Relaxed structures: R-3m Pt3Te4(0001) on P63/mmc V2AlC(0001)

7 cells of Pt3Te4(0001) on 13 of V2AlC(0001), with [1-540] along [7-5-20]; the film is strained by −1.8% and −1.8% in the plane and +3.0% along its normal. The learned potential PET-MAD placed the film on the substrate, for up to three pairs of terminations. DFT then relaxed up to 6 Å on each side of the interface, with the rest of the substrate held and the rest of the film rigid, and the same atoms of each slab alone.

The strained slab of R-3m Pt3Te4(0001) alone (21 Pt and 28 Te atoms), relaxed in r2SCAN+rVV10:
49
Lattice="-2.8797 9.9757 0 -7.1993 -7.4818 0 0 0 23.04" pbc="T T F"
Te -6.965 -4.875 6.717
Te -5.319 -1.312 6.717
Te -1.411 -0.956 6.717
Te -7.582 1.895 6.717
Te -3.673 2.251 6.717
Te -5.936 5.457 6.717
Te -2.028 5.813 6.717
Pt -7.172 -2.621 7.982
Pt -3.264 -2.264 7.982
Pt -9.435 0.586 7.982
Pt -5.527 0.942 7.982
Pt -1.619 1.298 7.982
Pt -7.79 4.149 7.982
Pt -3.881 4.505 7.982
Pt -5.093 -3.57 9.479
Pt -7.356 -0.363 9.479
Pt -3.448 -0.007 9.479
Pt -9.619 2.843 9.479
Pt -5.71 3.199 9.479
Pt -1.802 3.556 9.479
Pt -4.065 6.762 9.479
Te -6.941 -4.877 10.752
Te -5.295 -1.314 10.752
Te -1.387 -0.958 10.752
Te -7.558 1.892 10.752
Te -3.65 2.249 10.752
Te -5.912 5.455 10.752
Te -2.004 5.811 10.752
Te -7.172 -2.615 13.484
Te -3.264 -2.258 13.484
Te -9.435 0.592 13.484
Te -5.526 0.948 13.484
Te -1.618 1.304 13.484
Te -7.789 4.155 13.484
Te -3.881 4.511 13.484
Pt -5.114 -3.564 14.908
Pt -7.377 -0.358 14.908
Pt -3.469 -0.001 14.908
Pt -9.64 2.849 14.908
Pt -5.731 3.205 14.908
Pt -1.823 3.561 14.908
Pt -4.086 6.768 14.908
Te -6.966 -4.871 16.357
Te -5.321 -1.308 16.357
Te -1.413 -0.952 16.357
Te -7.583 1.898 16.357
Te -3.675 2.254 16.357
Te -5.938 5.461 16.357
Te -2.03 5.817 16.357

The interface (26 Al, 26 C, 21 Pt, 28 Te and 52 V atoms), relaxed in r2SCAN+rVV10:
153
Lattice="-2.8797 9.9757 0 -7.1993 -7.4818 0 0 0 36" pbc="T T F"
Al -7.198 -5.815 6.531
Al -5.758 -3.321 6.531
Al -7.198 -0.827 6.531
Al -4.318 -0.827 6.531
Al -1.438 -0.827 6.531
Al -8.638 1.667 6.531
Al -5.758 1.667 6.531
Al -2.878 1.667 6.531
Al -7.198 4.161 6.531
Al -4.318 4.161 6.531
Al -1.438 4.161 6.531
Al -5.758 6.655 6.531
Al -2.878 6.655 6.531
V -7.199 -4.155 8.736
V -4.319 -4.155 8.736
V -8.639 -1.661 8.736
V -5.759 -1.661 8.736
V -2.879 -1.661 8.736
V -7.199 0.833 8.736
V -4.319 0.833 8.736
V -1.439 0.833 8.736
V -8.639 3.327 8.736
V -5.759 3.327 8.736
V -2.879 3.327 8.736
V -4.319 5.821 8.736
V -2.879 8.315 8.736
C -7.199 -7.478 9.859
C -5.759 -4.984 9.859
C -7.199 -2.49 9.859
C -4.319 -2.49 9.859
C -8.639 0.003 9.859
C -5.759 0.003 9.859
C -2.88 0.004 9.859
C -7.199 2.497 9.859
C -4.319 2.497 9.859
C -1.44 2.497 9.859
C -5.759 4.991 9.859
C -2.88 4.991 9.859
C -4.319 7.485 9.859
V -7.199 -5.816 10.991
V -5.759 -3.323 10.991
V -7.199 -0.829 10.991
V -4.319 -0.829 10.991
V -1.44 -0.829 10.991
V -8.639 1.665 10.991
V -5.759 1.665 10.991
V -2.879 1.665 10.991
V -7.199 4.159 10.991
V -4.319 4.159 10.991
V -1.44 4.159 10.991
V -5.759 6.653 10.991
V -2.879 6.653 10.991
Al -7.199 -4.157 13.139
Al -4.32 -4.157 13.139
Al -8.639 -1.663 13.139
Al -5.76 -1.663 13.139
Al -2.88 -1.663 13.139
Al -7.199 0.831 13.139
Al -4.32 0.831 13.139
Al -1.44 0.831 13.139
Al -8.639 3.325 13.139
Al -5.76 3.325 13.139
Al -2.88 3.325 13.139
Al -4.32 5.819 13.139
Al -2.88 8.313 13.139
V -7.201 -5.808 15.282
V -5.776 -3.297 15.299
V -7.203 -0.816 15.344
V -4.339 -0.816 15.309
V -1.429 -0.826 15.287
V -8.633 1.644 15.315
V -5.774 1.637 15.311
V -2.888 1.661 15.286
V -7.206 4.154 15.269
V -4.316 4.157 15.268
V -1.43 4.182 15.3
V -5.761 6.66 15.271
V -2.855 6.659 15.305
C -5.767 -4.979 16.392
C -4.328 -2.484 16.425
C -2.882 0.007 16.411
C -7.205 2.482 16.436
C -4.327 2.48 16.401
C -1.438 2.499 16.398
C -5.76 4.988 16.382
C -2.867 4.989 16.423
C -4.31 7.485 16.405
C -2.878 9.973 16.416
C -7.205 -2.484 16.48
C -8.634 0.002 16.509
C -5.763 0.003 16.506
V -4.325 -4.167 17.448
V -5.755 3.327 17.449
V -4.318 5.815 17.448
V -7.201 -4.181 17.523
V -2.871 -1.657 17.465
V -1.437 0.84 17.501
V -8.643 3.337 17.479
V -2.886 3.31 17.473
V -8.649 -1.668 17.595
V -5.761 -1.674 17.569
V -7.198 0.839 17.631
V -4.297 0.843 17.561
V -2.903 8.319 17.551
Te -7.127 -0.97 19.803
Te -3.231 -0.651 19.832
Te -9.303 2.242 19.792
Te -1.576 2.987 19.774
Te -5.427 2.521 19.866
Te -3.797 6.198 19.923
Te -4.882 -4.184 19.952
Pt -7.299 1.27 21.334
Pt -6.728 -5.493 21.415
Pt -5.078 -1.918 21.373
Pt -3.381 1.617 21.389
Pt -5.661 4.84 21.408
Pt -1.763 5.21 21.355
Pt -4.008 8.445 21.384
Te -6.939 -3.198 22.809
Te -3.001 -2.842 22.758
Te -9.125 -0.01 22.808
Te -5.272 0.314 22.812
Te -1.351 0.689 22.805
Te -7.521 3.499 22.779
Te -3.588 3.886 22.776
Te -4.832 -4.202 25.423
Te -7.094 -0.995 25.423
Te -3.186 -0.639 25.423
Te -9.357 2.211 25.423
Te -5.449 2.567 25.423
Te -1.54 2.924 25.423
Te -3.803 6.13 25.423
Pt -6.682 -5.51 26.701
Pt -5.036 -1.947 26.701
Pt -7.299 1.259 26.701
Pt -3.391 1.616 26.701
Pt -5.653 4.822 26.701
Pt -1.745 5.178 26.701
Pt -4.008 8.385 26.701
Pt -6.887 -3.255 28.2
Pt -2.979 -2.899 28.2
Pt -9.15 -0.048 28.2
Pt -5.241 0.308 28.2
Pt -1.333 0.664 28.2
Pt -7.504 3.514 28.2
Pt -3.596 3.871 28.2
Te -4.83 -4.205 29.464
Te -7.093 -0.999 29.464
Te -3.185 -0.643 29.464
Te -9.355 2.208 29.464
Te -5.447 2.564 29.464
Te -1.539 2.92 29.464
Te -3.802 6.127 29.464

The strained slab of R-3m Pt3Te4(0001) alone (21 Pt and 28 Te atoms), relaxed in r2SCAN+rVV10:
49
Lattice="-2.8797 9.9757 0 -7.1993 -7.4818 0 0 0 23.04" pbc="T T F"
Te -4.843 -4.17 6.746
Te -7.105 -0.964 6.746
Te -3.197 -0.607 6.747
Te -9.368 2.243 6.746
Te -5.46 2.599 6.746
Te -1.552 2.955 6.747
Te -3.814 6.162 6.746
Pt -6.694 -5.479 8.18
Pt -5.049 -1.916 8.18
Pt -7.311 1.291 8.18
Pt -3.403 1.647 8.18
Pt -5.666 4.854 8.18
Pt -1.758 5.21 8.18
Pt -4.02 8.416 8.18
Te -6.9 -3.223 9.589
Te -2.991 -2.866 9.589
Te -9.162 -0.016 9.589
Te -5.254 0.34 9.589
Te -1.346 0.696 9.589
Te -7.517 3.547 9.589
Te -3.608 3.903 9.589
Te -4.85 -4.162 12.313
Te -7.112 -0.955 12.313
Te -3.204 -0.599 12.313
Te -9.375 2.251 12.313
Te -5.467 2.608 12.313
Te -1.558 2.964 12.313
Te -3.821 6.17 12.313
Pt -6.7 -5.47 13.591
Pt -5.054 -1.907 13.591
Pt -7.317 1.3 13.591
Pt -3.409 1.656 13.591
Pt -5.671 4.862 13.591
Pt -1.763 5.219 13.591
Pt -4.026 8.425 13.591
Pt -6.905 -3.215 15.09
Pt -2.997 -2.858 15.09
Pt -9.168 -0.008 15.09
Pt -5.259 0.348 15.09
Pt -1.351 0.704 15.09
Pt -7.522 3.554 15.09
Pt -3.614 3.911 15.09
Te -4.848 -4.165 16.354
Te -7.111 -0.959 16.354
Te -3.203 -0.602 16.354
Te -9.373 2.248 16.354
Te -5.465 2.604 16.354
Te -1.557 2.96 16.354
Te -3.82 6.167 16.354
